Relaxed structures: amorphous SiO2/HfO2 with an oxide layer of 75% Ti and 25% Ra

Each slab has the added oxide between SiO2 below and HfO2 above. Learned potentials melted, quenched and relaxed it. DFT then relaxed only its middle, for up to 12 steps.

A slab (Hf24O110Ra2Si24Ti6), relaxed in r2SCAN:
166
Lattice="10.5 0 0 0 10.5 0 0 0 29" pbc="T T F"
O 6.674 5.241 5.113
O 9.338 4.465 5.253
O 8.583 6.984 5.342
O 5.724 2.921 5.357
O 5.652 0.36 5.486
O 0.932 2.723 5.629
O 3.814 4.537 5.568
O 0.122 8.522 5.584
O 7.84 9.416 5.58
Si 8.158 5.497 5.742
O 5.369 8.294 5.733
O 1.144 0.239 5.827
Si 5.435 4.437 5.811
O 3.397 1.702 5.92
O 3.029 6.829 5.949
Si 9.041 8.372 5.998
Si 5.002 1.686 6.103
Si 6.322 9.556 6.146
Si 0.051 3.935 6.207
Si 1.845 1.586 6.33
O 1.177 5.092 6.429
Si 1.333 9.261 6.431
Si 2.759 5.348 6.53
O 2.973 9.179 6.474
Si 4.019 7.942 6.565
O 5.596 4.886 7.374
O 8.157 5.403 7.37
O 5.412 1.902 7.648
O 9.838 3.473 7.602
O 8.956 8.503 7.62
O 6.14 9.698 7.764
O 1.737 1.59 7.949
O 4.577 7.365 8.001
O 0.969 8.95 7.988
O 3.217 5.222 8.113
Si 8.679 4.283 8.42
Si 4.744 5.787 8.427
Si 9.995 9.21 8.633
O 9.903 0.354 8.682
O 7.448 3.324 8.878
Si 6.265 2.26 8.954
Si 0.786 1.109 9.213
Si 6.501 9.915 9.341
O 6.989 0.937 9.498
O 8.999 5.093 9.821
O 5.233 5.559 9.905
O 10.086 8.266 9.924
O 7.726 9.067 9.95
O 5.135 2.748 9.973
O 1.354 10.43 10.208
O 0.593 2.335 10.307
O 5.28 9.693 10.404
Si 8.884 8.575 10.966
O 2.975 2.19 11.347
Si 8.493 5.582 11.306
Si 4.54 2.51 11.436
Si 5.4 5.337 11.511
O 8.453 7.183 11.606
Si 1.419 2.205 11.735
O 6.997 5.104 11.696
Si 0.784 9.969 11.694
O 9.654 9.678 11.886
Si 5.327 10.091 12
O 5.238 1.222 12.133
O 4.734 3.968 12.142
O 4.667 6.618 12.149
O 1.629 8.701 12.148
O 1.941 6.101 12.208
O 9.554 5.054 12.408
O 1.006 0.855 12.54
Ti 3.103 7.6 12.504
O 4.115 9.305 12.746
O 6.757 9.557 12.663
O 1.238 3.371 12.857
Ti 0.748 5.136 13.043
O 3.082 7.595 14.303
Si 6.729 9.418 14.302
O 5.415 10.418 14.606
O 6.419 7.892 14.807
O 0.85 5.539 14.852
O 2.784 0.241 15.033
Ti 3.76 9.4 14.956
O 7.732 10.132 15.324
Ra 2.453 2.757 15.472
Hf 2.2 6.662 15.937
O 5.121 2.432 16.009
O 6.391 5.469 16.25
O 3.546 5.377 16.348
Hf 6.229 0.691 16.389
O 7.564 2.253 16.517
Ti 5.952 7.328 16.547
O 2.678 8.551 16.545
O 5.06 9.158 16.633
Ti 6.223 3.697 16.793
Ra 9.171 5.562 16.872
O 7.237 7.739 17.712
O 1.664 6.388 17.84
O 10.265 3.357 18.008
O 7.399 0.215 18.093
O 9.944 7.635 18.143
O 2.377 0.531 18.24
O 4.839 0.65 18.166
O 7.596 3.903 18.202
O 4.684 7.135 18.16
Hf 3.575 9.315 18.211
O 9.953 0.288 18.265
O 2.515 3.507 18.279
O 5.059 3.851 18.295
Hf 8.716 2.083 18.407
Hf 3.477 5.365 18.517
Hf 8.747 9.127 18.607
Ti 3.379 1.989 18.957
O 1.971 8.853 19.469
Hf 0.752 7.123 19.644
Hf 0.867 0.22 19.722
Hf 0.807 3.774 19.727
Hf 6.135 0.348 19.785
Hf 6.095 7.332 19.76
O 7.269 2.077 19.903
Hf 6.392 4.059 19.858
O 7.293 5.818 19.905
O 2.115 5.46 20.013
O 7.281 9.032 20.022
O 4.713 9.151 20.027
O 10.09 5.454 20.13
O 2.022 1.975 20.195
O 9.972 2.047 20.195
O 4.772 5.542 20.198
O 10.008 9.083 20.244
O 4.703 1.987 20.262
O 0.63 0.29 21.865
O 5.879 0.281 21.86
O 0.624 3.799 21.862
O 5.873 3.784 21.856
O 0.632 7.304 21.872
O 5.88 7.28 21.863
O 3.344 3.788 22.048
O 3.349 0.288 22.057
O 8.6 0.288 22.061
O 8.596 3.794 22.055
O 3.35 7.29 22.06
O 8.602 7.293 22.067
Hf 4.46 2.038 22.337
Hf 9.71 2.043 22.342
Hf 4.464 5.537 22.339
Hf 4.465 9.038 22.344
Hf 9.714 5.543 22.351
Hf 9.718 9.043 22.356
Hf 1.877 0.291 23.45
Hf 7.126 0.286 23.448
Hf 1.876 3.791 23.445
Hf 7.122 3.787 23.444
Hf 1.882 7.293 23.455
Hf 7.127 7.285 23.452
O 5.825 2.038 23.814
O 0.576 2.05 23.816
O 0.583 5.547 23.825
O 5.829 5.53 23.817
O 5.83 9.034 23.822
O 0.582 9.051 23.836
O 3.02 2.042 23.867
O 8.267 2.039 23.867
O 3.026 5.537 23.866
O 8.272 5.536 23.876
O 3.025 9.043 23.872
O 8.272 9.039 23.878

A slab (Hf24O110Ra2Si24Ti6), relaxed in r2SCAN:
166
Lattice="10.5 0 0 0 10.5 0 0 0 29" pbc="T T F"
O 9.456 5.36 5.181
O 6.75 5.894 5.202
O 4.896 7.964 5.177
O 4.37 0.25 5.477
O 0.571 7.324 5.477
O 1.628 4.806 5.563
O 4.18 5.397 5.635
O 2.514 9.02 5.578
Si 5.356 6.507 5.796
O 6.089 2.103 5.944
O 3.513 2.834 5.922
Si 0.357 5.767 5.916
Si 4.083 9.208 5.901
O 0.042 10.028 5.931
Si 8.049 5.33 6.008
Si 1.043 8.726 6.138
Si 3.06 4.377 6.236
Si 4.574 1.642 6.295
O 7.927 3.803 6.516
O 8.487 1.21 6.713
Si 7.349 2.369 6.924
Si 9.803 0.37 7.135
O 8.207 6.273 7.328
O 5.62 6.753 7.378
O 0.142 5.611 7.537
O 4.476 9.098 7.482
O 1.114 8.47 7.73
O 0.369 1.413 7.84
O 4.504 1.344 7.9
O 2.906 4.525 7.859
Si 4.758 7.742 8.316
O 9.441 9.755 8.264
Si 9.351 6.058 8.442
O 6.78 2.412 8.461
O 3.315 7.041 8.482
Si 0.017 8.71 8.888
Si 5.232 2.473 8.953
Si 3.606 5.323 9.003
O 4.841 4.094 9.159
O 9.706 7.388 9.265
Si 0.592 1.885 9.359
O 8.899 5.022 9.575
O 0.404 3.446 9.664
O 5.362 7.706 9.829
O 1.863 1.121 9.973
O 0.733 9.262 10.27
O 10.068 1.127 10.437
O 5.182 1.702 10.354
O 2.825 5.216 10.391
Si 9.761 4.146 10.61
Si 0.938 0.188 11.096
O 8.723 3.087 11.265
O 5.124 9.682 11.347
Si 4.945 8.091 11.368
Si 5.624 0.697 11.516
O 7.231 0.67 11.743
Si 3.128 4.558 11.825
O 10.48 4.961 11.8
O 3.409 7.675 11.804
O 2.918 2.977 11.875
Ti 8.824 1.471 12.067
O 2.176 0.398 12.275
O 4.562 4.995 12.342
O 10.237 0.019 12.415
O 5.927 7.394 12.479
Si 3.169 1.612 12.743
O 4.755 1.218 12.783
O 2.095 5.43 12.838
Si 2.683 7.052 13.147
O 0.596 2.888 13.307
O 6.848 4.645 13.333
Si 0.422 4.519 13.354
Ti 5.535 5.944 13.555
O 8.284 2.248 13.709
O 1.442 7.911 13.686
Ti 0.153 9.366 13.897
O 9.356 4.688 13.986
Si 7.978 3.804 14.079
O 3.845 6.795 14.243
O 2.978 1.977 14.32
O 9.12 8.914 14.403
O 0.935 4.802 14.979
O 0.695 0.141 15.079
Hf 0.95 2.052 15.138
O 4.949 4.057 15.382
O 6.219 6.416 15.426
Ra 6.821 9.304 15.547
O 7.796 4.039 15.699
Ti 4.18 2.486 15.877
Ti 9.83 4.809 16.035
O 5.522 1.374 16.134
O 9.255 6.438 16.195
Ti 6.234 4.953 16.393
O 10.048 2.698 16.475
O 2.319 2.324 16.564
Ra 2.505 6.931 16.812
O 0.29 5.235 17.752
O 4.814 5.42 17.774
O 0.366 8.229 17.8
O 4.65 8.224 17.813
O 7.696 0.274 17.868
O 4.315 2.865 17.853
O 7.451 5.455 17.976
O 7.65 8.079 17.978
O 0.693 0.609 18.121
O 7.594 2.779 18.063
O 4.142 0.338 18.159
Hf 9.32 1.619 18.168
Hf 9.424 6.979 18.218
Hf 5.943 1.579 18.319
Hf 2.521 1.505 18.409
Hf 6.01 7.017 18.561
O 2.301 3.15 19.471
O 9.65 3.137 19.455
Hf 4.211 4.324 19.47
O 2.416 8.409 19.45
Hf 0.691 9.44 19.462
Hf 4.137 9.362 19.543
Hf 7.682 4.172 19.556
Hf 0.742 4.485 19.588
Hf 7.729 9.523 19.578
O 5.869 3.111 19.788
O 9.417 8.37 19.828
O 9.32 0.437 19.942
O 2.494 5.577 19.921
O 9.403 5.665 19.948
O 6.035 0.396 19.965
O 5.973 8.355 20.025
O 2.417 0.342 20.075
O 5.903 5.613 20.068
O 0.679 4.48 21.66
O 4.186 4.481 21.662
O 7.679 4.477 21.663
O 0.679 9.73 21.66
O 4.189 9.73 21.661
O 7.679 9.728 21.664
O 0.678 1.753 21.852
O 4.181 1.755 21.854
O 7.678 1.753 21.86
O 0.68 7.005 21.852
O 4.183 7.005 21.855
O 7.681 7.003 21.858
Hf 2.43 0.641 22.143
Hf 5.929 0.637 22.149
Hf 9.428 0.638 22.146
Hf 2.431 5.891 22.144
Hf 5.932 5.888 22.148
Hf 9.43 5.889 22.145
Hf 0.68 3.224 23.242
Hf 4.181 3.224 23.244
Hf 7.679 3.224 23.247
Hf 0.682 8.474 23.242
Hf 4.184 8.474 23.244
Hf 7.682 8.473 23.247
O 2.429 4.517 23.613
O 5.93 4.514 23.621
O 9.428 4.516 23.618
O 2.432 9.767 23.612
O 5.931 9.764 23.622
O 9.431 9.766 23.619
O 2.428 2.077 23.668
O 5.927 2.074 23.674
O 9.431 2.076 23.671
O 2.431 7.327 23.669
O 5.932 7.323 23.673
O 9.433 7.326 23.67

A slab (Hf24O110Ra2Si24Ti6), relaxed in r2SCAN:
166
Lattice="10.5 0 0 0 10.5 0 0 0 29" pbc="T T F"
O 3.771 7.743 5.231
O 9.585 5.311 5.335
O 9.933 0.17 5.509
O 9.465 2.635 5.457
O 1.26 6.575 5.508
O 5.697 9.625 5.512
O 1.648 9.165 5.609
O 7.476 1.032 5.872
Si 2.315 7.725 5.927
O 9.752 8.157 5.888
O 6.062 6.858 6.002
Si 5.131 8.196 6.018
Si 10.224 6.617 6.073
Si 9.016 1.282 6.225
O 4.958 1.707 6.208
Si 0.182 9.459 6.225
Si 6.038 0.501 6.335
Si 9.757 3.975 6.263
O 5.662 4.224 6.577
O 0.708 3.971 6.98
Si 4.71 3.021 7.146
O 3.136 3.356 7.174
Si 5.891 5.716 7.176
O 8.655 4.036 7.451
O 2.402 7.455 7.537
O 9.818 6.382 7.644
O 4.741 8.423 7.589
O 9.345 1.273 7.846
O 0.458 9.829 7.801
O 6.136 0.165 7.894
Si 1.774 3.389 8.045
O 4.539 5.926 8.068
O 7.151 5.95 8.165
Si 8.667 5.42 8.285
Si 3.788 7.325 8.344
O 1.317 1.88 8.476
Si 0.189 0.711 8.635
O 5.104 2.772 8.691
O 2.249 4.105 9.388
Si 6.551 0.095 9.47
O 7.938 9.807 9.739
O 8.947 5.497 9.883
O 3.61 7.787 9.872
O 10.347 0.209 10.14
O 6.687 1.568 10.185
Si 5.66 2.845 10.178
O 9.813 8.038 10.166
O 0.87 5.855 10.338
O 5.41 9.729 10.261
O 6.185 4.343 10.531
O 5.957 7.093 10.612
Si 9.295 9.519 10.573
Si 9.957 6.511 10.683
Si 1.76 4.611 10.833
Si 4.883 8.297 10.765
O 4.497 2.56 11.264
Si 6.144 5.699 11.443
O 1.201 3.302 11.65
O 2.875 5.354 11.722
O 7.577 5.828 12.139
O 9.091 9.46 12.184
O 9.981 6.522 12.317
O 4.31 8.42 12.292
O 1.965 0.738 12.601
O 5.078 5.747 12.666
Si 1.659 2.331 12.9
Si 4.501 2.35 12.866
Ti 3.25 6.619 12.947
O 1.998 8.201 12.87
O 4.601 0.738 13.142
Ti 3.213 9.948 13.129
O 3.081 2.908 13.445
O 8.904 1.147 13.487
O 8.935 3.853 13.459
Ti 8.639 5.645 13.544
O 5.623 3.158 13.7
Si 9.051 10.044 13.707
Ti 0.553 7.507 13.82
O 1.472 5.938 13.966
O 0.572 2.458 14.083
Si 9.452 2.514 14.188
O 9.267 7.212 14.486
O 10.426 9.531 14.486
O 7.792 9.52 14.599
O 3.85 6.377 14.712
Hf 5.439 4.915 14.78
O 7.176 5.933 14.767
O 3.349 9.648 14.865
Ra 6.023 1.095 15.678
O 8.878 2.449 15.681
O 1.475 7.767 15.651
Hf 7.708 7.812 15.774
O 10.054 5.079 15.968
O 5.624 7.905 16.048
Hf 1.456 5.521 16.097
Hf 3.612 8.053 16.119
O 2.3 3.73 16.37
O 5.488 3.971 16.392
Ti 0.217 9.148 16.485
O 9.527 7.925 16.936
O 10.07 0.214 17.158
O 3.295 6.344 17.218
O 7.395 6.505 17.435
O 7.36 9.166 17.549
Hf 9.292 2.171 17.585
O 3.886 1.285 17.706
Ti 2.603 2.641 17.77
Hf 9.222 5.69 17.753
O 7.524 1.325 17.866
O 0.75 6.125 17.935
O 4.128 8.901 17.905
O 1.276 9.092 18.088
O 0.862 2.112 18.164
Hf 5.952 7.852 18.221
O 8.787 3.906 18.341
O 3.237 3.818 18.986
Ra 6.273 3.621 19.094
Hf 3.496 5.746 19.064
Hf 0.491 0.279 19.18
Hf 7.669 10.324 19.251
Hf 4.227 10.49 19.298
Hf 0.367 7.651 19.36
O 5.356 6.322 19.474
O 9.561 9.297 19.536
O 9.265 1.267 19.7
O 9.322 6.484 19.682
O 5.949 9.204 19.666
O 2.36 0.594 19.843
O 5.782 1.119 19.812
O 2.186 6.861 19.907
O 0.506 2.696 21.45
O 4.011 2.695 21.444
O 7.51 2.696 21.447
O 0.511 7.947 21.46
O 4.012 7.947 21.46
O 7.514 7.95 21.461
O 0.51 0.169 21.647
O 4.01 0.168 21.647
O 0.512 5.421 21.648
O 4.012 5.421 21.643
O 7.511 5.423 21.649
O 7.51 0.168 21.654
Hf 2.26 1.285 21.93
Hf 5.76 1.284 21.932
Hf 9.259 1.286 21.936
Hf 2.262 6.538 21.941
Hf 5.761 6.539 21.94
Hf 9.262 6.539 21.942
Hf 0.51 3.949 23.034
Hf 4.01 3.948 23.029
Hf 7.509 3.948 23.032
Hf 0.51 9.203 23.043
Hf 4.01 9.202 23.044
Hf 7.51 9.2 23.047
O 2.261 2.656 23.399
O 5.759 2.654 23.401
O 9.257 2.656 23.407
O 2.26 7.909 23.414
O 5.762 7.906 23.416
O 9.263 7.908 23.417
O 2.262 5.097 23.462
O 5.758 5.095 23.461
O 9.26 5.096 23.462
O 5.757 10.349 23.468
O 2.26 10.352 23.465
O 9.261 10.351 23.468

A slab (Hf24O110Ra2Si24Ti6), relaxed in r2SCAN:
166
Lattice="10.5 0 0 0 10.5 0 0 0 29" pbc="T T F"
O 0.125 0.099 5.091
O 0.422 7.996 5.148
O 2.744 9.601 5.298
O 8.546 9.056 5.394
O 8.246 1.367 5.515
Si 1.164 9.407 5.556
O 7.656 3.997 5.699
O 8.871 6.288 5.658
Si 9.131 0.048 5.797
Si 9.46 7.758 5.878
O 4.395 0.877 6.247
O 6.388 6.367 6.234
O 4.925 8.612 6.312
Si 7.702 5.45 6.434
Si 7.792 2.586 6.505
Si 3.871 9.848 6.482
O 3.899 6.18 6.955
Si 5.206 7.167 6.995
O 3.931 3.467 7.059
O 6.352 2.299 7.158
O 1.158 9.436 7.168
Si 4.771 2.083 7.291
O 9.299 10.493 7.427
O 9.624 7.905 7.514
O 8.867 2.793 7.716
Si 3.706 4.853 7.89
O 7.91 5.144 8.039
Si 10.282 9.322 7.974
O 3.472 9.816 8.07
O 2.251 5.004 8.589
O 5.641 7.363 8.56
O 4.45 1.598 8.804
Si 8.786 3.986 8.827
O 10.289 4.562 9.109
O 4.793 4.961 9.091
Si 3.647 0.298 9.354
O 0.015 9.364 9.525
Si 1.269 4.364 9.7
Si 5.085 6.424 9.763
O 2.17 0.719 9.851
O 8.108 3.768 10.269
O 1.348 2.904 10.406
O 3.676 6.996 10.366
O 4.519 10.17 10.568
O 9.839 1.233 10.741
Si 1.025 1.235 10.901
O 6.143 6.269 10.948
O 1.849 5.178 11.065
O 1.193 7.64 11.061
Si 0.261 8.944 11.052
Si 2.456 6.716 11.387
O 9.291 8.633 11.659
Si 8.569 4 11.81
O 6.887 9.916 11.773
O 1.045 10.188 11.757
O 5.341 3.977 12.044
Si 5.314 10.315 11.98
O 10.101 4.36 12.063
Si 9.513 1.452 12.343
Si 6.084 5.401 12.327
O 5.184 1.337 12.532
Ti 1.399 3.779 12.515
O 0.616 1.924 12.613
O 8.392 2.565 12.588
O 3.034 2.845 12.605
O 7.651 5.041 12.636
Si 8.194 9.373 12.582
Si 4.626 2.818 12.941
O 2.888 6.755 12.917
O 4.635 9.295 13.046
O 8.995 0.181 13.195
O 5.427 6.242 13.501
O 7.744 8.445 13.784
O 1.433 4.71 13.973
Ti 4.522 7.779 14.114
O 0.346 7.444 14.421
O 4.861 3.14 14.507
Ra 1.997 0.289 14.656
Ti 1.833 6.527 14.689
O 2.993 8.03 15.067
O 10.315 1.672 15.198
Ra 9.436 4.324 15.261
O 5.781 8.027 15.394
Si 7.387 8.213 15.361
Ti 3.824 3.802 15.929
O 3.23 5.545 15.908
O 8.339 6.973 15.854
O 10.426 9.563 15.909
Ti 9.086 0.767 15.992
O 2.558 2.602 16.106
O 8.005 2.231 16.241
O 7.77 9.582 16.165
Ti 10.276 7.865 16.269
O 0.873 6.222 16.389
O 4.245 3.739 17.724
O 1.219 8.109 17.818
O 9.21 0.686 17.905
O 6.736 4.398 17.939
Hf 2.343 6.264 17.93
O 1.375 0.741 17.973
O 3.877 0.687 18.023
O 9.245 4.384 17.982
O 6.63 7.77 18.04
O 9.184 7.849 18
O 3.721 7.877 18.037
O 6.694 0.816 18.131
O 1.653 4.302 18.144
Hf 2.54 2.441 18.28
Hf 7.766 2.613 18.262
Hf 7.805 6.089 18.371
Hf 7.685 9.548 18.352
Hf 2.56 9.606 18.464
Hf 5.215 0.826 19.532
Hf 10.46 0.819 19.53
Hf 0.067 4.34 19.497
Hf 5.211 4.312 19.489
Hf 5.14 7.737 19.495
O 1.05 6.206 19.561
Hf 10.448 7.898 19.58
O 1.056 2.522 19.75
O 3.784 5.921 19.739
O 6.312 2.615 19.758
O 6.342 6.037 19.81
O 6.241 9.508 19.785
O 9.047 2.507 19.896
O 1.098 9.582 19.904
O 3.773 2.544 19.96
O 9.046 6.103 19.977
O 3.782 9.534 20.032
O 9.007 9.575 19.96
O 4.915 0.794 21.627
O 10.168 0.795 21.639
O 4.915 4.301 21.632
O 10.167 4.298 21.64
O 4.915 7.793 21.629
O 10.168 7.792 21.639
O 2.389 0.794 21.825
O 7.64 0.795 21.829
O 2.386 4.298 21.82
O 7.641 4.296 21.829
O 2.385 7.791 21.826
O 7.639 7.795 21.832
Hf 3.505 2.546 22.107
Hf 8.758 2.545 22.12
Hf 3.506 6.045 22.112
Hf 8.758 6.047 22.123
Hf 3.503 9.543 22.109
Hf 8.755 9.545 22.121
Hf 0.923 0.793 23.22
Hf 6.166 0.794 23.214
Hf 0.923 4.294 23.221
Hf 6.169 4.295 23.217
Hf 0.921 7.792 23.224
Hf 6.165 7.794 23.218
O 2.07 2.547 23.637
O 4.873 2.546 23.581
O 7.314 2.545 23.641
O 10.127 2.545 23.594
O 2.07 6.04 23.643
O 7.313 6.043 23.645
O 4.871 6.054 23.59
O 10.125 6.051 23.6
O 2.071 9.542 23.642
O 4.872 9.546 23.582
O 7.314 9.545 23.645
O 10.128 9.546 23.593

A slab (Hf24O110Ra2Si24Ti6), relaxed in r2SCAN:
166
Lattice="10.5 0 0 0 10.5 0 0 0 29" pbc="T T F"
O 7.008 1.477 5.122
O 7.602 4.289 5.155
O 7.91 9.407 5.208
O 3.692 1.853 5.323
O 3.615 4.779 5.423
O 8.846 6.849 5.381
O 2.352 7.379 5.498
O 5.194 10.15 5.526
O 0.074 8.82 5.731
O 2.514 9.981 5.824
Si 6.789 10.482 5.767
Si 7.038 2.917 5.892
Si 9.007 8.393 5.934
Si 7.943 5.652 6.028
Si 3.836 0.393 6.076
Si 3.943 3.288 6.077
Si 2.973 6.073 6.245
Si 1.629 8.667 6.219
O 6.534 6.389 6.34
O 5.534 3.272 6.433
O 1.665 5.462 6.997
O 8.116 2.613 7.058
O 2.869 3.189 7.307
O 4.109 6.675 7.251
O 8.678 5.124 7.392
O 6.96 10.434 7.388
O 8.649 8.45 7.532
O 0.127 3.354 7.61
O 3.984 0.674 7.682
Si 5.672 6.67 7.671
Si 1.584 4.051 7.775
O 1.655 8.47 7.845
Si 9.042 3.619 7.906
Si 7.398 9.168 8.308
O 6.181 8.06 8.367
O 5.913 5.393 8.639
Si 3.896 0.424 9.265
O 1.414 4.295 9.405
Si 2.136 8.479 9.366
O 9.188 3.6 9.544
O 3.439 9.406 9.53
O 5.74 3.181 9.82
O 2.504 6.981 9.81
O 7.742 9.485 9.825
O 5.335 0.611 9.986
O 2.893 1.484 9.956
Si 5.644 4.76 10.099
Si 0.125 3.829 10.333
O 0.965 9.073 10.29
O 4.151 5.119 10.629
Si 5.795 1.914 10.824
Si 3.235 6.369 11.109
O 7.349 1.724 11.212
O 0.68 2.544 11.172
O 9.735 0.23 11.285
O 6.67 5.164 11.299
Si 7.768 8.798 11.301
O 10.375 4.883 11.549
O 9.248 8.152 11.463
Si 10.445 9.28 11.497
Ti 2.379 2.037 11.622
O 6.495 7.886 11.592
O 4.072 7.53 11.81
Si 8.398 0.808 12.035
O 4.665 2.252 12.007
O 2.173 5.894 12.203
O 7.583 9.958 12.416
Si 5.265 8.282 12.59
O 2.263 0.667 12.705
O 4.68 9.81 12.761
Si 6.66 5.077 12.928
O 0.708 9.113 12.928
O 2.468 3.47 13.006
Ti 0.993 4.774 12.984
O 8.872 1.536 13.338
O 6.72 3.524 13.426
O 5.125 5.396 13.508
Hf 4.466 3.475 13.646
O 7.798 5.965 13.636
Ti 3.154 9.896 13.721
O 5.582 7.877 14.11
O 9.857 4.263 14.191
O 0.665 6.226 14.216
O 2.835 8.152 14.247
Ti 0.814 8.064 14.425
Hf 8.557 2.852 14.688
Ti 9.239 6.077 14.755
O 9.507 7.884 14.913
O 4.492 2.507 15.271
Hf 4.443 6.794 15.308
O 3.262 0.097 15.423
O 3.154 5.164 15.398
O 9.699 1.885 15.907
O 7.177 3.314 16.098
O 1.146 8.815 16.07
O 1.709 3.026 16.216
O 5.895 5.944 16.351
O 8.732 5.781 16.515
Hf 3.299 1.776 16.642
Si 2.332 4.485 16.621
O 3.958 7.85 16.948
Ti 7.143 4.826 16.969
O 1.158 5.42 17.244
Hf 2.688 9.35 17.2
O 1.68 0.711 17.486
Hf 0.01 1.851 17.624
Ra 9.714 8.322 17.689
O 3.428 3.887 17.777
O 4.186 0.413 17.945
O 9.36 0.365 18.185
O 9.216 3.482 18.239
O 1.788 8.399 18.741
O 6.748 4.67 18.757
Hf 0.122 4.818 18.904
O 1.201 3.173 19.149
O 6.63 9.79 19.211
Hf 5.062 0.4 19.7
Ra 6.613 7.21 19.73
O 6.678 1.801 19.805
Hf 3.015 3.864 19.814
Hf 8.291 0.252 19.86
Hf 7.897 3.46 19.876
O 1.639 5.653 19.955
Hf 2.842 7.289 19.958
O 9.164 5.312 20.224
O 4.138 5.654 20.247
O 4.002 2.171 20.289
O 4.177 8.953 20.296
O 9.262 2.022 20.404
O 9.147 9.051 20.355
O 2.73 0.309 21.987
O 7.979 0.291 21.987
O 2.73 3.803 21.98
O 7.98 3.792 21.981
O 2.729 7.311 21.984
O 7.979 7.295 21.985
O 0.009 0.302 22.183
O 5.259 0.3 22.18
O 0.009 3.799 22.182
O 5.259 3.8 22.176
O 0.007 7.304 22.184
O 5.259 7.303 22.178
Hf 9.395 2.049 22.468
Hf 4.144 2.05 22.466
Hf 9.397 5.549 22.467
Hf 4.147 5.551 22.462
Hf 4.142 9.052 22.469
Hf 9.393 9.052 22.471
Hf 1.479 0.304 23.574
Hf 6.728 0.295 23.571
Hf 1.484 3.802 23.569
Hf 6.732 3.794 23.566
Hf 1.481 7.305 23.571
Hf 6.73 7.295 23.569
O 8.024 2.043 23.939
O 2.777 2.058 23.942
O 8.029 5.539 23.94
O 2.78 5.555 23.935
O 8.024 9.04 23.945
O 2.775 9.056 23.944
O 5.583 2.048 23.994
O 0.334 2.054 23.999
O 5.586 5.548 23.99
O 0.339 5.554 23.994
O 5.582 9.048 23.997
O 0.332 9.057 24
